Relaxed surfaces of AlLa2I3 (P-3m1)

Miller indices refer to the conventional cell with roughly a = 4.3 Å, c = 27.1 Å. A slab's termination, or an adsorbate's site, needn't be the most stable one. Unless it was free, the lattice is the bulk crystal's, which may come from another functional.

A (0001) slab (2 Al, 6 I and 4 La atoms, net moment 1.9 μB), relaxed in PBEsol:
12
Lattice="4.3298 0 0 -2.1649 3.7497 0 0 0 39.1827" pbc="T T F"
I 0 2.5 7.82
La 0 0 9.868
I 0 2.5 11.904
I 2.165 1.25 15.334
La 0 0 17.406
Al 0 2.5 19.438
Al 2.165 1.25 19.745
La 0 0 21.777
I 0 2.5 23.849
I 2.165 1.25 27.279
La 0 0 29.314
I 2.165 1.25 31.363
